Relaxed crystal structures

Ge2Te3 (P-31c), relaxed in r2SCAN+rVV10:
{"group": "P-31c", "cell": {"a": 7.085, "c": 15.461}, "sites": [["Ge", "4e", 0, 0, 0.1707], ["Ge", "4f", "1/3", "2/3", 0.1713], ["Te", "12i", 0.3473, 0.3342, 0.1088]]}
